Relaxed surfaces of Fe3Co (Fm-3m)

Miller indices refer to the conventional cell with roughly a = 5.7 Å. A slab's termination, or an adsorbate's site, needn't be the most stable one. Unless it was free, the lattice is the bulk crystal's, which may come from another functional.

A (110) slab (6 Co and 18 Fe atoms, net moment 60 μB), relaxed in r2SCAN:
24
Lattice="4.0139 0 0 0 5.6765 0 0 0 24.1747" pbc="T T F"
Fe 0 0 6.96
Fe 2.007 1.454 7.095
Fe 2.007 4.222 7.095
Co 0 2.838 7.182
Co 2.007 0 9.059
Fe 0 1.4 9.072
Fe 2.007 2.838 9.087
Fe 0 4.277 9.072
Fe 0 0 11.087
Fe 2.007 1.419 11.091
Co 0 2.838 11.082
Fe 2.007 4.258 11.091
Co 2.007 0 13.093
Fe 0 1.42 13.083
Fe 2.007 2.838 13.087
Fe 0 4.257 13.083
Fe 0 0 15.088
Fe 2.007 1.439 15.103
Co 0 2.838 15.116
Fe 2.007 4.238 15.103
Co 2.007 0 16.993
Fe 0 1.384 17.08
Fe 0 4.293 17.08
Fe 2.007 2.838 17.215

A (111) slab (4 Co and 12 Fe atoms, net moment 40 μB), relaxed in r2SCAN with the first 6 atoms held:
16
Lattice="4.0139 0 0 -2.0069 3.4761 0 0 0 26.43" pbc="T T F"
Co 2.007 1.159 11.167
Fe 0 0 11.986
Fe 0 2.317 12.805
Fe 2.007 1.159 13.625
Co 0 0 14.444
Fe 0 2.317 15.263
Fe 0 0 7.206
Co 0 2.317 7.975
Fe 2.007 1.159 8.592
Fe 0 0 9.524
Fe 0 2.317 10.355
Fe 2.007 1.159 16.077
Fe 0 0 16.907
Co 0 2.317 17.792
Fe 2.007 1.159 18.44
Fe 0 0 19.257

A (100) slab (4 Co and 12 Fe atoms, net moment 41.4 μB), relaxed in r2SCAN with the first 8 atoms held:
16
Lattice="4.0139 0 0 0 4.0139 0 0 0 24.0739" pbc="T T F"
Fe 2.007 0 9.908
Fe 0 2.007 9.908
Fe 0 0 11.327
Co 2.007 2.007 11.327
Fe 2.007 0 12.746
Fe 0 2.007 12.746
Co 0 0 14.166
Fe 2.007 2.007 14.166
Fe 2.007 0 7.105
Fe 0 2.007 7.105
Co 0 0 8.438
Fe 2.007 2.007 8.434
Fe 2.007 0 15.617
Fe 0 2.007 15.617
Co 2.007 2.007 16.9
Fe 0 0 17.16

A (331) slab (16 Co and 48 Fe atoms, net moment 161.7 μB), relaxed in r2SCAN:
64
Lattice="4.0139 0 0 0 17.4961 0 0 0 24.5582" pbc="T T F"
Fe 0 17.445 7.192
Fe 2.007 15.975 7.449
Fe 0 7.355 7.528
Co 2.007 5.965 7.836
Co 0 14.707 7.838
Fe 0 4.633 8.055
Fe 2.007 13.332 8.079
Fe 2.007 3.199 8.252
Fe 0 11.917 8.267
Fe 2.007 10.544 8.68
Fe 0 1.882 8.761
Co 2.007 0.491 8.943
Co 0 9.248 9.075
Fe 2.007 7.888 9.255
Fe 0 16.582 9.354
Fe 0 6.464 9.675
Fe 2.007 15.18 9.693
Fe 2.007 5.065 9.993
Fe 0 13.781 10.008
Co 0 3.695 10.311
Co 2.007 12.411 10.308
Fe 2.007 2.316 10.632
Fe 0 11.057 10.645
Fe 0 0.926 10.976
Fe 2.007 9.672 10.96
Fe 0 8.286 11.314
Fe 2.007 17.035 11.296
Co 2.007 6.909 11.62
Co 0 15.648 11.646
Fe 0 5.536 11.96
Fe 2.007 14.259 11.964
Fe 2.007 4.149 12.27
Fe 0 12.887 12.288
Fe 0 2.776 12.594
Fe 2.007 11.5 12.598
Co 2.007 1.388 12.913
Co 0 10.127 12.938
Fe 2.007 8.749 13.244
Fe 0 0.001 13.262
Fe 0 7.363 13.598
Fe 2.007 16.109 13.582
Fe 2.007 5.979 13.913
Fe 0 14.719 13.926
Co 2.007 13.34 14.247
Co 0 4.625 14.251
Fe 2.007 3.254 14.55
Fe 0 11.971 14.565
Fe 0 1.856 14.865
Fe 2.007 10.572 14.883
Fe 2.007 0.454 15.205
Fe 0 9.148 15.304
Co 2.007 7.788 15.483
Co 0 16.545 15.615
Fe 2.007 15.154 15.797
Fe 0 6.492 15.878
Fe 2.007 5.119 16.292
Fe 0 13.837 16.307
Fe 0 3.704 16.48
Fe 2.007 12.402 16.503
Co 2.007 2.328 16.72
Co 0 11.071 16.722
Fe 2.007 9.68 17.031
Fe 0 1.061 17.109
Fe 2.007 17.086 17.366

A (210) slab (18 Co and 54 Fe atoms, net moment 183 μB), relaxed in r2SCAN:
72
Lattice="5.6765 0 0 0 12.693 0 0 0 25.5637" pbc="T T F"
Fe 1.425 1.913 7.183
Fe 4.252 1.913 7.183
Fe 0 12.68 7.624
Fe 2.838 6.594 7.723
Co 2.838 0.051 7.793
Co 0 6.372 7.843
Fe 1.437 4.503 8.32
Fe 4.239 4.503 8.32
Fe 1.46 10.796 8.332
Fe 4.216 10.796 8.332
Fe 0 8.829 8.8
Co 0 2.572 8.964
Fe 2.838 2.57 8.968
Co 2.838 8.885 8.997
Fe 1.407 0.637 9.617
Fe 4.269 0.637 9.617
Fe 1.426 6.997 9.628
Fe 4.251 6.997 9.628
Fe 0 5.068 10.236
Co 2.838 5.084 10.235
Co 0 11.405 10.201
Fe 2.838 11.415 10.229
Fe 1.42 3.177 10.895
Fe 4.257 3.177 10.895
Fe 1.406 9.512 10.853
Fe 4.271 9.512 10.853
Fe 0 1.271 11.509
Co 2.838 1.27 11.506
Co 0 7.622 11.525
Fe 2.838 7.625 11.535
Fe 1.417 5.719 12.149
Fe 4.259 5.719 12.149
Fe 1.418 12.049 12.138
Fe 4.259 12.049 12.138
Co 0 3.808 12.782
Fe 2.838 3.808 12.782
Fe 0 10.154 12.782
Co 2.838 10.154 12.782
Fe 1.417 1.897 13.415
Fe 4.259 1.897 13.415
Fe 1.418 8.259 13.426
Fe 4.259 8.259 13.426
Co 0 12.687 14.038
Fe 2.838 12.684 14.029
Fe 0 6.345 14.055
Co 2.838 6.346 14.058
Fe 1.42 4.439 14.669
Fe 4.257 4.439 14.669
Fe 1.406 10.797 14.711
Fe 4.271 10.797 14.711
Fe 0 2.547 15.327
Co 2.838 2.532 15.329
Fe 2.838 8.893 15.334
Co 0 8.904 15.363
Fe 1.426 0.618 15.935
Fe 4.251 0.618 15.935
Fe 1.407 6.979 15.946
Fe 4.269 6.979 15.946
Co 0 5.044 16.599
Fe 2.838 5.046 16.595
Co 2.838 11.424 16.566
Fe 0 11.48 16.764
Fe 1.437 3.113 17.243
Fe 4.239 3.113 17.243
Fe 1.46 9.513 17.231
Fe 4.216 9.513 17.231
Co 0 1.244 17.721
Fe 2.838 1.022 17.841
Co 2.838 7.565 17.771
Fe 0 7.628 17.94
Fe 1.425 5.703 18.381
Fe 4.252 5.703 18.381

A (211) slab (9 Co and 27 Fe atoms, net moment 91.8 μB), relaxed in r2SCAN:
36
Lattice="4.0139 0 0 0 9.832 0 0 0 23.4097" pbc="T T F"
Fe 0 0.151 7.047
Fe 0 2.613 7.114
Fe 0 7.485 7.125
Co 0 5.028 7.254
Co 2.007 1.611 8.177
Fe 2.007 4.059 8.181
Fe 2.007 6.533 8.155
Fe 2.007 8.998 8.185
Fe 0 0.815 9.377
Fe 0 3.277 9.372
Fe 0 5.751 9.413
Co 0 8.201 9.377
Fe 2.007 0 10.533
Fe 2.007 2.457 10.542
Co 2.007 4.914 10.548
Fe 2.007 7.374 10.543
Co 0 1.639 11.705
Fe 0 4.095 11.706
Fe 0 6.555 11.705
Fe 0 9.014 11.704
Fe 2.007 0.821 12.868
Fe 2.007 3.278 12.877
Fe 2.007 5.735 12.866
Co 2.007 8.195 12.862
Fe 0 0 14.037
Fe 0 2.462 14.033
Co 0 4.909 14.033
Fe 0 7.358 13.997
Co 2.007 1.666 15.233
Fe 2.007 4.111 15.225
Fe 2.007 9.05 15.229
Fe 2.007 6.577 15.255
Co 0 8.081 16.156
Fe 0 0.664 16.295
Fe 0 5.624 16.285
Fe 0 3.126 16.363
